Relaxed point defects in FeCoB (Ima2)

Each is one defect in a periodic cell, named by the atoms that it adds and removes. Nearby atoms may have rearranged, and its site needn't be the most stable one. Unless it was free, the lattice is the bulk crystal's, which may come from another functional.

Cu in place of one Fe atom (B32Co32CuFe31, net moment 116.3 μB), relaxed in r2SCAN:
96
Lattice="0 0 10.0938 8.3393 5.0474 -5.0469 16.6786 20.1896 0" pbc="T T T"
B 20.847 20.196 -5.019
Fe 9.384 6.763 -4.23
Fe 13.553 11.81 -4.217
Fe 17.724 16.853 -4.217
Fe 21.895 21.905 -4.217
B 4.175 2.528 -2.507
B 12.521 12.615 -2.505
B 14.593 12.622 -2.507
B 16.682 17.667 -2.506
B 22.927 22.71 -2.505
Fe 11.469 9.286 -1.689
Fe 15.642 14.33 -1.694
Fe 19.809 19.378 -1.694
Fe 23.978 24.421 -1.699
Co 9.384 8.436 -0.851
Co 17.724 18.52 -0.855
Co 5.222 3.389 -0.847
Co 7.286 6.714 -0.837
Co 11.473 11.766 -0.847
Co 13.547 13.484 -0.846
Co 15.636 16.811 -0.849
Co 19.809 21.867 -0.849
B 4.175 5.052 0.02
B 6.261 5.054 0.028
B 8.348 10.097 0.021
B 10.42 10.097 0.021
B 14.594 15.147 0.02
B 16.681 20.186 0.023
B 18.766 20.186 0.023
B 20.846 20.192 0.021
B 25.012 25.232 0.024
Fe 3.13 3.344 0.826
Fe 9.384 6.754 0.832
Fe 7.303 8.387 0.827
Fe 13.558 11.808 0.831
Fe 11.47 13.431 0.836
Fe 17.724 16.85 0.824
Fe 15.632 18.477 0.83
Fe 21.889 21.903 0.832
Co 17.724 19.296 1.64
Co 5.214 4.191 1.677
Co 7.3 5.907 1.679
Co 9.384 9.245 1.683
Co 11.473 10.952 1.675
Co 13.555 14.286 1.678
Co 15.64 16 1.676
Co 19.808 21.049 1.675
B 2.105 2.53 2.546
B 4.152 2.526 2.546
B 8.348 7.571 2.541
B 10.421 7.572 2.541
B 10.426 12.62 2.54
B 12.509 12.621 2.543
B 16.702 17.668 2.547
B 18.745 17.667 2.546
Cu 1.044 0.808 3.341
Fe 19.808 19.373 3.348
Fe 5.217 5.859 3.355
Fe 11.466 9.283 3.354
Fe 9.384 10.91 3.353
Fe 15.639 14.333 3.358
Fe 13.552 15.955 3.355
Fe 23.977 24.426 3.353
Co 5.217 3.381 4.2
Co 7.299 6.725 4.198
Co 9.384 8.426 4.203
Co 11.472 11.764 4.198
Co 13.551 13.476 4.2
Co 15.635 16.813 4.2
Co 17.724 18.511 4.212
Co 19.821 21.856 4.209
B 4.174 5.048 5.068
B 6.262 5.049 5.068
B 8.347 10.096 5.065
B 10.421 10.096 5.065
B 14.594 15.143 5.068
B 18.774 20.184 5.071
Fe 3.126 3.34 5.874
Fe 7.3 8.391 5.873
Fe 11.476 13.429 5.877
Fe 15.638 18.478 5.882
Co 5.214 4.196 6.726
Co 7.3 5.907 6.722
Co 9.384 9.235 6.73
Co 11.468 10.952 6.723
Co 13.554 14.291 6.726
Co 15.635 15.999 6.722
Co 17.724 19.347 6.72
Co 19.808 21.05 6.725
B 6.276 7.574 7.592
B 8.324 7.577 7.593
B 14.6 17.668 7.59
Fe 1.045 0.814 8.406
Fe 5.215 5.866 8.398
Fe 9.384 10.908 8.403
Fe 13.553 15.961 8.398

Cu in place of one Co atom (B32Co31CuFe32, net moment 117.4 μB), relaxed in r2SCAN:
96
Lattice="0 0 10.0938 8.3393 5.0474 -5.0469 16.6786 20.1896 0" pbc="T T T"
B 8.344 5.058 -5.019
B 12.506 10.096 -5.035
Fe 9.384 6.768 -4.197
Fe 13.549 11.804 -4.214
Fe 17.724 16.857 -4.217
Fe 21.899 21.899 -4.214
B 12.512 12.619 -2.504
B 14.588 12.616 -2.503
B 16.687 17.669 -2.504
B 18.76 17.668 -2.504
B 20.858 22.711 -2.503
Fe 11.47 9.281 -1.691
Fe 15.633 14.325 -1.706
Fe 19.807 19.379 -1.692
Fe 23.979 24.425 -1.69
Co 9.384 8.413 -0.856
Co 15.635 16.824 -0.854
Co 5.217 3.377 -0.847
Co 7.296 6.712 -0.84
Co 11.476 11.766 -0.848
Co 13.551 13.472 -0.847
Co 17.723 18.529 -0.844
Co 19.802 21.865 -0.845
B 6.253 5.048 0.023
B 8.343 10.09 0.022
B 10.426 10.09 0.022
B 12.516 15.144 0.023
B 14.602 15.143 0.012
B 16.62 15.162 -0.016
B 18.764 20.2 0.028
Fe 3.135 3.335 0.822
Fe 9.384 6.763 0.833
Fe 7.296 8.382 0.833
Fe 13.547 11.804 0.829
Fe 11.47 13.434 0.835
Fe 17.723 16.863 0.819
Fe 15.638 18.483 0.829
Fe 21.9 21.899 0.829
Co 5.209 4.194 1.677
Co 7.299 5.904 1.679
Co 9.384 9.242 1.675
Co 11.469 10.951 1.677
Co 13.56 14.289 1.677
Co 15.65 15.988 1.672
Co 17.724 19.336 1.677
Co 19.822 21.031 1.675
B 2.141 2.498 2.548
B 8.349 7.577 2.545
B 10.42 7.577 2.545
B 12.517 12.624 2.543
B 14.596 17.667 2.543
B 16.681 17.671 2.541
B 20.851 22.707 2.544
B 22.93 22.719 2.543
Fe 11.475 9.277 3.341
Fe 1.045 0.819 3.352
Fe 5.216 5.859 3.355
Fe 9.384 10.906 3.36
Fe 15.638 14.328 3.356
Fe 13.552 15.954 3.355
Fe 19.808 19.378 3.358
Fe 23.98 24.427 3.355
Co 5.215 3.377 4.201
Co 7.305 6.723 4.202
Co 9.384 8.442 4.214
Co 11.473 11.777 4.193
Co 13.553 13.472 4.201
Co 15.632 16.813 4.198
Co 17.724 18.523 4.202
Co 19.813 21.854 4.206
B 10.487 10.116 5.032
B 4.169 5.043 5.064
B 6.253 5.049 5.063
B 12.515 15.144 5.063
B 14.598 15.138 5.064
B 16.683 20.191 5.068
B 18.764 20.191 5.068
Fe 3.133 3.334 5.88
Fe 7.295 8.382 5.869
Fe 11.469 13.436 5.876
Fe 15.638 18.481 5.882
Co 5.216 4.192 6.722
Co 7.286 5.888 6.722
Cu 9.383 9.277 6.73
Co 11.457 10.94 6.719
Co 13.552 14.287 6.722
Co 15.639 15.998 6.723
Co 17.724 19.339 6.723
Co 19.809 21.047 6.726
B 8.288 7.546 7.595
B 6.258 7.566 7.591
B 10.427 12.623 7.587
Fe 1.045 0.815 8.401
Fe 5.212 5.858 8.4
Fe 9.384 10.947 8.44
Fe 13.557 15.952 8.4

Cu in place of one B atom (B31Co32CuFe32, net moment 119.9 μB), relaxed in r2SCAN:
96
Lattice="0 0 10.0938 8.3393 5.0474 -5.0469 16.6786 20.1896 0" pbc="T T T"
B 20.847 20.194 -5.023
Fe 9.432 6.856 -4.155
Fe 13.557 11.804 -4.224
Fe 17.73 16.84 -4.221
Fe 21.886 21.893 -4.215
B 12.515 12.618 -2.508
B 14.567 12.639 -2.531
B 16.688 17.642 -2.524
B 20.854 22.713 -2.506
B 22.898 22.695 -2.471
Fe 11.479 9.291 -1.688
Fe 15.631 14.34 -1.704
Fe 19.809 19.376 -1.707
Fe 23.989 24.415 -1.698
Co 15.635 16.805 -0.854
Co 17.788 18.402 -0.906
Co 5.215 3.383 -0.843
Co 7.295 6.728 -0.821
Co 9.388 8.436 -0.844
Co 11.48 11.76 -0.841
Co 13.536 13.496 -0.846
Co 19.801 21.864 -0.845
Cu 0.002 0.001 0.019
B 4.176 5.046 0.024
B 6.272 5.044 0.014
B 8.341 10.096 0.023
B 10.44 10.095 0.022
B 14.601 15.146 0.02
B 18.803 20.186 0.016
B 20.816 20.19 0.019
Fe 3.137 3.347 0.832
Fe 9.386 6.777 0.817
Fe 7.293 8.399 0.826
Fe 13.552 11.825 0.826
Fe 11.466 13.436 0.823
Fe 17.724 16.842 0.837
Fe 21.881 21.897 0.821
Fe 15.592 18.384 0.891
Co 5.221 4.195 1.671
Co 7.304 5.909 1.669
Co 9.388 9.248 1.666
Co 11.482 10.94 1.672
Co 13.546 14.296 1.677
Co 15.636 15.986 1.687
Co 19.805 21.044 1.685
Co 17.792 19.264 1.78
B 4.169 2.527 2.541
B 8.335 7.598 2.523
B 10.458 7.613 2.52
B 10.456 12.602 2.515
B 12.508 12.622 2.539
B 2.126 2.545 2.576
B 14.577 12.663 2.565
B 16.702 17.639 2.571
Fe 23.93 24.369 3.248
Fe 1.035 0.825 3.349
Fe 5.214 5.864 3.34
Fe 9.392 10.899 3.343
Fe 11.476 9.286 3.357
Fe 15.637 14.341 3.369
Fe 13.544 15.949 3.359
Fe 19.809 19.371 3.359
Co 7.235 6.838 4.141
Co 5.222 3.375 4.201
Co 9.388 8.434 4.193
Co 11.487 11.744 4.201
Co 13.543 13.48 4.206
Co 15.635 16.805 4.203
Co 17.728 18.512 4.226
Co 19.808 21.857 4.205
B 0.003 0.002 5.066
B 4.207 5.05 5.066
B 6.221 5.053 5.064
B 8.342 10.096 5.06
B 10.423 10.094 5.067
B 14.584 15.145 5.069
B 18.752 20.196 5.061
Fe 3.142 3.343 5.868
Fe 7.299 8.398 5.885
Fe 11.472 13.415 5.873
Fe 15.637 18.463 5.864
Co 5.218 4.196 6.732
Co 9.387 9.254 6.734
Co 11.477 10.944 6.724
Co 13.541 14.3 6.719
Co 15.635 15.992 6.714
Co 17.719 19.331 6.715
Co 19.803 21.045 6.719
Co 7.231 5.976 6.827
B 8.322 7.601 7.618
B 10.445 12.576 7.612
B 14.566 17.627 7.566
Fe 1.093 0.872 8.295
Fe 5.214 5.868 8.406
Fe 9.386 10.898 8.417
Fe 13.547 15.954 8.404
